Relaxed surfaces of Rh3O6Tl (Cmcm)

Miller indices refer to the conventional cell with roughly a = 9.2 Å, b = 5.3 Å, c = 12.5 Å. A slab's termination, or an adsorbate's site, needn't be the most stable one. Unless it was free, the lattice is the bulk crystal's, which may come from another functional.

A (001) slab (24 O, 12 Rh and 4 Tl atoms), relaxed in RPBE:
40
Lattice="5.3903 0 0 0 9.3296 0 0 0 27.9046" pbc="T T F"
Tl 1.806 0 7.594
O 3.579 0 9.599
O 0.913 1.526 9.573
O 3.586 3.1 9.64
O 0.886 4.665 9.601
O 3.586 6.23 9.64
O 0.913 7.804 9.573
Rh 0 3.11 10.541
Rh 2.68 4.665 10.538
Rh 0 6.219 10.541
Rh 0.002 0 10.599
Rh 2.694 1.563 10.598
Rh 2.694 7.767 10.598
O 4.491 1.557 11.541
O 1.784 3.127 11.546
O 4.505 4.665 11.511
O 1.784 6.203 11.546
O 4.491 7.773 11.541
O 1.796 0 11.558
Tl 0.932 4.665 13.895
Tl 3.627 0 14.009
O 4.491 4.665 16.346
O 1.81 0 16.394
O 4.479 1.538 16.359
O 1.796 3.108 16.364
O 1.796 6.221 16.364
O 4.479 7.791 16.359
Rh 5.389 3.102 17.307
Rh 2.698 4.665 17.306
Rh 5.389 6.228 17.307
Rh 5.375 0 17.366
Rh 2.696 1.555 17.364
Rh 2.696 7.775 17.364
O 3.581 0 18.304
O 0.891 1.565 18.265
O 3.608 3.139 18.331
O 0.884 4.665 18.306
O 3.608 6.19 18.331
O 0.891 7.764 18.265
Tl 4.502 4.665 20.31

A (001) slab with O added as an adsorbate (49 O, 24 Rh and 8 Tl atoms), relaxed in RPBE with the first 42 atoms held:
81
Lattice="5.3903 9.3296 0 -5.3903 9.3296 0 0 0 27.9046" pbc="T T F"
Tl -3.578 9.33 6.344
Tl 1.813 9.33 6.344
O 0.889 4.665 8.349
O -4.476 7.804 8.322
O 0.915 7.804 8.322
O -1.809 9.33 8.349
O 3.581 9.33 8.349
O -4.476 10.855 8.322
O 0.915 10.855 8.322
O 0.889 13.994 8.349
O -1.802 6.229 8.391
O 3.588 6.229 8.391
O -1.802 12.43 8.391
O 3.588 12.43 8.391
Rh 0.003 3.11 9.291
Rh 2.681 4.665 9.289
Rh 0.003 6.22 9.291
Rh -2.695 7.767 9.348
Rh 2.696 7.767 9.348
Rh -5.386 9.33 9.349
Rh 0.004 9.33 9.349
Rh -2.695 10.893 9.348
Rh 2.696 10.893 9.348
Rh 0.003 12.44 9.291
Rh 2.681 13.994 9.289
Rh 0.003 15.549 9.291
O -0.897 1.556 10.29
O 1.786 3.126 10.297
O -0.883 4.665 10.261
O 1.786 6.203 10.297
O -0.897 7.773 10.29
O -3.593 9.33 10.309
O 1.798 9.33 10.309
O -0.897 10.886 10.29
O 1.786 12.456 10.297
O -0.883 13.994 10.261
O 1.786 15.533 10.297
O -0.897 17.103 10.29
Tl 0.89 4.665 12.644
Tl 0.89 13.994 12.644
Tl -1.805 9.33 12.76
Tl 3.586 9.33 12.76
O -0.815 1.548 15.101
O -0.781 4.665 15.111
O -3.502 6.223 15.115
O 1.884 6.222 15.147
O -0.815 7.782 15.101
O -3.486 9.33 15.138
O 1.905 9.33 15.138
O -0.818 10.88 15.099
O -3.506 12.437 15.147
O 1.889 12.436 15.115
O -0.797 13.994 15.075
O -0.818 17.109 15.099
Rh 0.077 3.085 16.084
Rh -2.595 4.665 16.056
Rh 0.077 6.244 16.084
Rh -2.602 7.776 16.115
Rh 2.798 7.777 16.116
Rh -5.315 9.32 16.108
Rh 0.076 9.339 16.108
Rh -2.592 10.882 16.116
Rh 2.789 10.883 16.115
Rh 0.097 12.438 16.079
Rh -2.565 13.994 16.051
Rh 0.097 15.551 16.079
O -4.403 7.766 17.012
O 0.981 7.786 16.997
O -4.409 10.873 16.997
O 0.988 10.893 17.012
O 1.007 13.994 17.002
O -1.703 3.121 17.09
O 1.004 4.665 17.106
O -1.703 6.208 17.09
O -1.711 9.329 17.06
O 3.679 9.33 17.06
O -1.685 12.462 17.087
O -1.685 15.526 17.087
O 1.005 4.665 18.554
Tl -1.448 4.665 19.319
Tl -1.927 13.994 19.328

A (001) slab with O added as an adsorbate (49 O, 24 Rh and 8 Tl atoms), relaxed in RPBE with the first 42 atoms held:
81
Lattice="5.3903 9.3296 0 -5.3903 9.3296 0 0 0 27.9046" pbc="T T F"
Tl -3.578 9.33 6.344
Tl 1.813 9.33 6.344
O 0.889 4.665 8.349
O -4.476 7.804 8.322
O 0.915 7.804 8.322
O -1.809 9.33 8.349
O 3.581 9.33 8.349
O -4.476 10.855 8.322
O 0.915 10.855 8.322
O 0.889 13.994 8.349
O -1.802 6.229 8.391
O 3.588 6.229 8.391
O -1.802 12.43 8.391
O 3.588 12.43 8.391
Rh 0.003 3.11 9.291
Rh 2.681 4.665 9.289
Rh 0.003 6.22 9.291
Rh -2.695 7.767 9.348
Rh 2.696 7.767 9.348
Rh -5.386 9.33 9.349
Rh 0.004 9.33 9.349
Rh -2.695 10.893 9.348
Rh 2.696 10.893 9.348
Rh 0.003 12.44 9.291
Rh 2.681 13.994 9.289
Rh 0.003 15.549 9.291
O -0.897 1.556 10.29
O 1.786 3.126 10.297
O -0.883 4.665 10.261
O 1.786 6.203 10.297
O -0.897 7.773 10.29
O -3.593 9.33 10.309
O 1.798 9.33 10.309
O -0.897 10.886 10.29
O 1.786 12.456 10.297
O -0.883 13.994 10.261
O 1.786 15.533 10.297
O -0.897 17.103 10.29
Tl 0.89 4.665 12.644
Tl 0.89 13.994 12.644
Tl -1.805 9.33 12.76
Tl 3.586 9.33 12.76
O -1.052 7.773 15.023
O -3.687 9.33 15.031
O -1.052 10.886 15.023
O 1.625 3.117 15.087
O -1.06 4.605 15.068
O 1.676 6.229 15.081
O 1.652 9.33 15.136
O 1.676 12.43 15.081
O -1.06 14.054 15.068
O 1.625 15.542 15.087
O 4.332 7.879 15.361
O 4.332 10.781 15.361
Rh 2.542 4.678 16.036
Rh -0.161 6.201 15.992
Rh -2.823 7.763 16.047
Rh -2.823 10.896 16.047
Rh -0.161 12.458 15.992
Rh 2.542 13.981 16.036
Rh -0.144 3.098 16.108
Rh -0.195 9.33 16.053
Rh -0.144 15.561 16.108
Rh 2.476 7.787 16.157
Rh 2.476 10.872 16.157
Rh 5.385 9.33 16.29
O 0.732 4.687 17.036
O -1.922 6.187 17.026
O 0.651 7.736 16.972
O -1.956 9.33 16.977
O 0.651 10.923 16.972
O -1.922 12.472 17.026
O 0.732 13.972 17.036
O 0.888 1.613 17.086
O 3.426 6.175 17.111
O 3.426 12.484 17.111
O 0.888 17.046 17.086
O 2.881 9.33 17.46
O 4.222 9.33 17.862
Tl -1.106 4.678 19.061
Tl -1.106 13.981 19.061

A (001) slab (48 O, 24 Rh and 8 Tl atoms), relaxed in RPBE with the first 42 atoms held:
80
Lattice="5.3903 9.3296 0 -5.3903 9.3296 0 0 0 27.9046" pbc="T T F"
Tl -3.578 9.33 6.344
Tl 1.813 9.33 6.344
O 0.889 4.665 8.349
O -4.476 7.804 8.322
O 0.915 7.804 8.322
O -1.809 9.33 8.349
O 3.581 9.33 8.349
O -4.476 10.855 8.322
O 0.915 10.855 8.322
O 0.889 13.994 8.349
O -1.802 6.229 8.391
O 3.588 6.229 8.391
O -1.802 12.43 8.391
O 3.588 12.43 8.391
Rh 0.003 3.11 9.291
Rh 2.681 4.665 9.289
Rh 0.003 6.22 9.291
Rh -2.695 7.767 9.348
Rh 2.696 7.767 9.348
Rh -5.386 9.33 9.349
Rh 0.004 9.33 9.349
Rh -2.695 10.893 9.348
Rh 2.696 10.893 9.348
Rh 0.003 12.44 9.291
Rh 2.681 13.994 9.289
Rh 0.003 15.549 9.291
O -0.897 1.556 10.29
O 1.786 3.126 10.297
O -0.883 4.665 10.261
O 1.786 6.203 10.297
O -0.897 7.773 10.29
O -3.593 9.33 10.309
O 1.798 9.33 10.309
O -0.897 10.886 10.29
O 1.786 12.456 10.297
O -0.883 13.994 10.261
O 1.786 15.533 10.297
O -0.897 17.103 10.29
Tl 0.89 4.665 12.644
Tl 0.89 13.994 12.644
Tl -1.805 9.33 12.76
Tl 3.586 9.33 12.76
O -0.893 4.665 15.094
O -3.588 6.221 15.112
O 1.802 6.221 15.112
O -0.905 7.791 15.107
O 4.485 7.791 15.107
O -3.574 9.33 15.142
O 1.816 9.33 15.142
O -0.905 10.868 15.107
O 4.485 10.868 15.107
O -3.588 12.438 15.112
O 1.802 12.438 15.112
O -0.893 13.994 15.094
Rh 0.005 3.102 16.055
Rh -2.687 4.665 16.054
Rh 0.005 6.228 16.055
Rh -2.689 7.774 16.112
Rh 2.702 7.774 16.113
Rh -0.009 9.329 16.114
Rh 5.381 9.33 16.114
Rh -2.689 10.885 16.113
Rh 2.702 10.885 16.112
Rh 0.005 12.431 16.055
Rh -2.687 13.994 16.054
Rh 0.005 15.557 16.055
O 0.897 1.565 17.013
O 0.897 7.765 17.013
O 0.897 10.894 17.013
O 0.897 17.094 17.013
O -1.777 3.14 17.08
O 0.891 4.665 17.055
O -1.777 6.19 17.08
O -1.803 9.33 17.052
O 3.588 9.33 17.052
O -1.777 12.469 17.081
O 0.89 13.994 17.055
O -1.777 15.52 17.081
Tl -0.887 4.665 19.059
Tl -0.884 13.994 19.06

A (001) slab with O2H added as an adsorbate (1 H, 50 O, 24 Rh and 8 Tl atoms), relaxed in RPBE with the first 42 atoms held:
83
Lattice="5.3903 9.3296 0 -5.3903 9.3296 0 0 0 27.9046" pbc="T T F"
Tl -3.578 9.33 6.344
Tl 1.813 9.33 6.344
O 0.889 4.665 8.349
O -4.476 7.804 8.322
O 0.915 7.804 8.322
O -1.809 9.33 8.349
O 3.581 9.33 8.349
O -4.476 10.855 8.322
O 0.915 10.855 8.322
O 0.889 13.994 8.349
O -1.802 6.229 8.391
O 3.588 6.229 8.391
O -1.802 12.43 8.391
O 3.588 12.43 8.391
Rh 0.003 3.11 9.291
Rh 2.681 4.665 9.289
Rh 0.003 6.22 9.291
Rh -2.695 7.767 9.348
Rh 2.696 7.767 9.348
Rh -5.386 9.33 9.349
Rh 0.004 9.33 9.349
Rh -2.695 10.893 9.348
Rh 2.696 10.893 9.348
Rh 0.003 12.44 9.291
Rh 2.681 13.994 9.289
Rh 0.003 15.549 9.291
O -0.897 1.556 10.29
O 1.786 3.126 10.297
O -0.883 4.665 10.261
O 1.786 6.203 10.297
O -0.897 7.773 10.29
O -3.593 9.33 10.309
O 1.798 9.33 10.309
O -0.897 10.886 10.29
O 1.786 12.456 10.297
O -0.883 13.994 10.261
O 1.786 15.533 10.297
O -0.897 17.103 10.29
Tl 0.89 4.665 12.644
Tl 0.89 13.994 12.644
Tl -1.805 9.33 12.76
Tl 3.586 9.33 12.76
O -0.905 4.601 15.082
O 1.786 6.137 15.12
O -0.915 7.715 15.111
O -3.601 9.258 15.142
O 1.798 9.256 15.11
O -0.91 10.799 15.11
O 4.474 10.786 15.107
O -3.598 12.366 15.081
O 1.792 12.368 15.135
O -0.892 13.921 15.1
O 1.791 15.467 15.105
O -0.909 17.046 15.115
Rh -0.009 3.04 16.037
Rh -0.015 6.145 16.087
Rh -2.703 7.695 16.093
Rh 2.685 7.696 16.092
Rh -0.002 9.255 16.106
Rh -2.7 10.823 16.094
Rh 2.687 10.807 16.098
Rh -0.009 12.365 16.096
Rh -2.696 13.904 16.08
Rh 2.699 13.927 16.09
Rh -0.006 15.475 16.075
Rh -0.014 18.585 16.093
O 0.887 4.577 17.003
O -1.803 6.149 17.041
O 0.892 7.689 17.012
O -1.807 9.256 17.008
O -4.51 10.833 17.046
O 0.896 10.816 17.02
O -1.801 12.365 17.04
O 3.604 12.365 17.04
O 0.895 13.927 17.01
O -1.803 15.463 17.002
O 3.585 9.249 17.076
O 0.887 17.026 17.081
H 3.683 9.058 18.913
Tl 0 2.514 19.503
Tl 0.815 16.516 19.712
O 3.852 8.937 19.885
O 5.23 9.425 20.025
